Relaxed surfaces of ThCuNi (P-6m2)

Miller indices refer to the conventional cell with roughly a = 4.2 Å, c = 3.7 Å. A slab's termination, or an adsorbate's site, needn't be the most stable one. Unless it was free, the lattice is the bulk crystal's, which may come from another functional.

A (10-11) slab with N added as an adsorbate (6 Cu, 1 N, 6 Ni and 6 Th atoms), relaxed in RPBE with the first 10 atoms held:
19
Lattice="2.1351 5.2347 0 -6.4052 5.2347 0 0 0 21.7272" pbc="T T F"
Ni -4.27 4.598 6.959
Ni 0 4.598 6.959
Th -2.135 2.682 7.152
Th -4.27 7.917 7.152
Cu 0 0.487 7.316
Cu -2.135 5.722 7.316
Ni 0 2.192 9.177
Ni -2.135 7.426 9.177
Th -4.27 5.245 9.614
Th 0 5.245 9.614
Cu -4.266 8.328 10.058
Cu -2.137 3.012 10.188
Ni -4.294 10.303 11.532
Ni -2.057 4.903 11.714
Th 0.247 2.775 12.423
Th -2.335 7.891 12.356
Cu 0.032 5.932 12.512
Cu -4.26 5.61 12.649
N -4.26 7.497 13.295

A (10-11) slab with N added as an adsorbate (6 Cu, 1 N, 6 Ni and 6 Th atoms), relaxed in RPBE with the first 10 atoms held:
19
Lattice="2.1351 5.2347 0 -6.4052 5.2347 0 0 0 21.7272" pbc="T T F"
Ni -4.27 4.598 6.959
Ni 0 4.598 6.959
Th -2.135 2.682 7.152
Th -4.27 7.917 7.152
Cu 0 0.487 7.316
Cu -2.135 5.722 7.316
Ni 0 2.192 9.177
Ni -2.135 7.426 9.177
Th -4.27 5.245 9.614
Th 0 5.245 9.614
Cu -2.135 3.024 10.099
Cu -4.273 8.299 10.054
Ni -2.155 4.867 11.838
Ni -4.278 10.015 11.754
Th 0.014 2.546 12.175
Th -2.154 7.733 12.162
N -2.135 2.982 12.372
Cu 0.033 5.613 12.622
Cu -4.331 5.604 12.655

A (10-11) slab with N added as an adsorbate (6 Cu, 1 N, 6 Ni and 6 Th atoms), relaxed in RPBE with the first 10 atoms held:
19
Lattice="2.1351 5.2347 0 -6.4052 5.2347 0 0 0 21.7272" pbc="T T F"
Cu -4.27 5.658 6.61
Cu 0 5.658 6.61
Th 0 2.542 7.19
Th -2.135 7.777 7.19
Ni -2.135 4.8 7.43
Ni -4.27 10.035 7.43
Cu -2.135 3.063 9.177
Cu -4.27 8.297 9.177
Th -4.27 5.245 9.614
Th 0 5.245 9.614
Ni -2.139 7.349 9.899
Ni 0.01 2.265 10.063
Cu -2.096 5.674 11.756
Cu -0.09 0.582 11.873
Th -2.295 2.68 12.317
Ni -0.003 4.599 12.251
Th -4.144 7.968 12.289
Ni -4.315 4.996 12.35
N -2.129 8.458 13.048

A (10-11) slab (6 Cu, 6 Ni and 6 Th atoms), relaxed in RPBE with the first 10 atoms held:
18
Lattice="2.1351 5.2347 0 -6.4052 5.2347 0 0 0 21.7272" pbc="T T F"
Ni -4.27 4.598 6.959
Ni 0 4.598 6.959
Th -2.135 2.682 7.152
Th -4.27 7.917 7.152
Cu 0 0.487 7.316
Cu -2.135 5.722 7.316
Ni 0 2.192 9.177
Ni -2.135 7.426 9.177
Th -4.27 5.245 9.614
Th 0 5.245 9.614
Cu -2.137 3.046 10.096
Cu -4.271 8.281 10.095
Ni -2.133 4.807 11.807
Ni -4.27 10.043 11.804
Th -0.003 2.544 12.05
Th -2.137 7.776 12.051
Cu -4.271 5.656 12.624
Cu 0 5.659 12.624
